Relaxed point defects in KCuPtSe5 (P21/m)

Each is one defect in a periodic cell, named by the atoms that it adds and removes. Nearby atoms may have rearranged, and its site needn't be the most stable one. Unless it was free, the lattice is the bulk crystal's, which may come from another functional.

Se in place of one Cu atom (Cu5K6Pt6Se31, charge -2, atomic moments summing to 0.7 μB), loosely relaxed in r2SCAN+rVV10:
48
Lattice="6.1344 7.2915 -0.0262 4.2515 0 8.6044 8.0172 -7.2915 -8.6568" pbc="T T T"
Cu 11.607 -1.713 -7.713
Se 12.657 0.146 -6.732
Se 8.642 -1.564 -5.221
K 8.483 -5.464 -4.669
K 11.54 -2.326 -4.18
K 5.666 -1.821 -3.799
Se 11.683 -5.501 -3.463
Se 11.276 2.249 -3.527
Se 12.816 -0.392 -2.235
Se 7.641 3.78 -2.004
Se 14.077 -3.455 -1.894
Se 7.81 -0.138 -1.89
Se 14.679 0.771 -1.671
Se 7.874 -3.978 -1.636
Se 15.932 -2.004 -1.458
Se 3.204 -1.819 -1.504
Se 9.67 -1.576 -1.366
Se 5.033 1.763 -1.16
Se 10.859 2.026 -1.229
Se 11.252 -5.346 -1.115
Cu 8.449 1.894 -0.823
Pt 11.663 -0.121 -0.138
Pt 12.476 -3.542 -0.008
Pt 6.202 -0.077 -0.019
Pt 6.2 3.614 -0.017
Pt 12.249 3.557 0.026
Pt 0.081 0.057 0.051
Cu 3.629 -1.756 0.795
Cu 9.715 -1.804 0.99
Se 13.406 -1.555 1.063
Se 7.337 -1.915 1.167
Se 7.325 5.475 1.152
Se 15.417 1.946 1.321
Se 2.967 1.822 1.448
Se 8.864 1.944 1.482
Se 4.598 3.587 1.843
Se 10.875 -3.644 1.897
Se 4.63 0.076 1.893
Se 10.595 3.637 1.871
Se 10.472 0.19 2.025
Se 6.83 -1.789 3.485
Se 6.791 5.44 3.468
K 12.758 1.882 3.654
K 6.699 1.903 3.983
K 9.836 5.584 4.624
Se 9.766 1.796 5.136
Se 5.838 -0.029 6.707
Cu 6.842 1.831 7.732

Se in place of one Pt atom (Cu6K6Pt5Se31, charge -2), loosely relaxed in r2SCAN+rVV10:
48
Lattice="6.1344 7.2915 -0.0262 4.2515 0 8.6044 8.0172 -7.2915 -8.6568" pbc="T T T"
Cu 11.967 -1.523 -7.842
Se 11.626 0.191 -6.135
Se 8.537 -2.088 -5.227
K 8.454 -5.719 -5.021
K 11.587 -2.133 -3.913
K 5.531 -1.689 -3.927
Se 11.614 -5.537 -3.679
Se 11.584 1.433 -3.551
Se 13.801 -3.657 -1.978
Se 13.715 -0.201 -1.99
Se 7.621 -3.591 -1.937
Se 7.739 -0.044 -1.947
Se 7.856 3.738 -1.813
Se 9.299 -1.858 -1.519
Se 10.993 -5.492 -1.371
Se 15.422 -1.882 -1.448
Se 3.482 -1.927 -1.327
Se 11.159 1.796 -1.151
Se 5.063 1.927 -1.232
Cu 14.754 1.717 -1.12
Cu 8.76 1.788 -0.878
Pt 12.162 -3.695 -0.148
Se 18.169 -0.123 -0.083
Pt 6.159 0.063 -0.073
Pt 6.13 -3.627 0.016
Pt 12.242 -0.086 -0.005
Pt 6.258 3.625 0.05
Cu 9.671 -1.798 0.812
Se 13.396 -1.969 1.083
Cu 3.577 -1.757 1.051
Se 7.271 -1.76 1.127
Se 2.904 1.873 1.27
Se 14.868 1.973 1.259
Se 7.338 5.408 1.337
Se 9.121 1.835 1.469
Se 10.574 -3.762 1.729
Se 4.538 3.65 1.813
Se 10.697 0.03 1.894
Se 4.608 0.196 1.851
Se 10.753 3.599 1.912
Se 6.787 -1.419 3.457
Se 6.792 5.374 3.655
K 6.776 2.012 3.787
K 12.874 1.631 3.863
K 9.911 5.582 4.915
Se 9.863 1.989 5.069
Se 6.505 -0.147 6.245
Cu 6.881 1.759 7.545

Se in place of one Pt atom (Cu6K6Pt5Se31, charge -1, atomic moments summing to 0.7 μB), relaxed in r2SCAN+rVV10:
48
Lattice="6.1344 7.2915 -0.0262 4.2515 0 8.6044 8.0172 -7.2915 -8.6568" pbc="T T T"
Cu 12.037 -1.599 -7.95
Se 11.949 0.103 -6.284
Se 8.577 -1.97 -5.241
K 8.522 -5.611 -4.918
K 5.53 -1.771 -3.959
K 11.58 -2.081 -3.917
Se 11.64 -5.559 -3.61
Se 11.633 1.662 -3.462
Se 7.638 -3.567 -1.951
Se 13.786 -3.631 -1.954
Se 7.707 -0.063 -1.954
Se 13.715 -0.141 -2.006
Se 7.809 3.729 -1.856
Se 15.405 -1.852 -1.519
Se 9.308 -1.839 -1.507
Se 3.385 -1.887 -1.378
Se 10.977 -5.447 -1.335
Se 11.097 1.819 -1.15
Se 5.028 1.885 -1.225
Cu 14.728 1.761 -1.042
Cu 8.673 1.786 -0.849
Pt 12.157 -3.67 -0.114
Se 18.243 -0.121 -0.06
Pt 6.148 0.034 -0.058
Pt 6.138 -3.633 -0.005
Pt 12.236 -0.05 -0.035
Pt 6.228 3.605 0.029
Cu 9.727 -1.795 0.81
Cu 3.624 -1.8 0.984
Se 13.404 -1.919 1.065
Se 7.299 -1.786 1.116
Se 2.92 1.857 1.319
Se 14.96 1.893 1.327
Se 7.384 5.338 1.303
Se 9.109 1.827 1.47
Se 10.591 -3.754 1.778
Se 4.549 3.617 1.832
Se 10.721 0.051 1.895
Se 4.597 0.152 1.861
Se 10.769 3.568 1.904
Se 6.755 -1.597 3.417
Se 6.729 5.417 3.574
K 6.751 1.947 3.818
K 12.878 1.706 3.904
K 9.851 5.505 4.787
Se 9.809 1.911 5.074
Se 6.239 -0.111 6.376
Cu 6.851 1.784 7.591

Se in place of one Pt atom (Cu6K6Pt5Se31, charge -3, atomic moments summing to 0.7 μB), loosely relaxed in r2SCAN+rVV10:
48
Lattice="6.1344 7.2915 -0.0262 4.2515 0 8.6044 8.0172 -7.2915 -8.6568" pbc="T T T"
Cu 12.088 -1.488 -7.851
Se 11.546 0.218 -6.173
Se 8.545 -2.122 -5.228
K 8.404 -5.718 -5.024
K 11.659 -2.152 -3.973
K 5.551 -1.631 -3.925
Se 11.567 -5.523 -3.706
Se 11.556 1.345 -3.607
Se 13.793 -3.687 -1.964
Se 7.6 -3.583 -1.968
Se 13.738 -0.219 -1.963
Se 7.732 -0.019 -1.942
Se 7.884 3.717 -1.768
Se 9.293 -1.851 -1.552
Se 10.986 -5.526 -1.393
Se 15.436 -1.88 -1.412
Se 3.542 -1.975 -1.308
Cu 14.763 1.738 -1.158
Se 11.168 1.788 -1.163
Se 5.043 1.975 -1.162
Cu 8.782 1.771 -0.825
Pt 12.134 -3.731 -0.154
Se 18.197 -0.169 -0.119
Pt 6.147 0.09 -0.062
Pt 6.14 -3.622 0.008
Pt 12.234 -0.106 -0.013
Pt 6.294 3.657 0.115
Cu 9.666 -1.786 0.779
Se 13.364 -2.004 1.07
Cu 3.617 -1.782 1.062
Se 7.265 -1.739 1.13
Se 2.636 1.565 1.227
Se 14.796 2.015 1.225
Se 7.401 5.43 1.376
Se 9.136 1.832 1.515
Se 10.531 -3.757 1.708
Se 4.553 0.23 1.825
Se 4.538 3.742 1.833
Se 10.706 0.013 1.902
Se 10.791 3.588 1.924
Se 6.824 -1.324 3.507
Se 6.952 5.481 3.709
K 6.708 2.113 3.758
K 12.829 1.646 3.886
K 9.99 5.613 4.965
Se 9.811 2.042 5.116
Se 6.605 -0.211 6.17
Cu 6.851 1.698 7.496
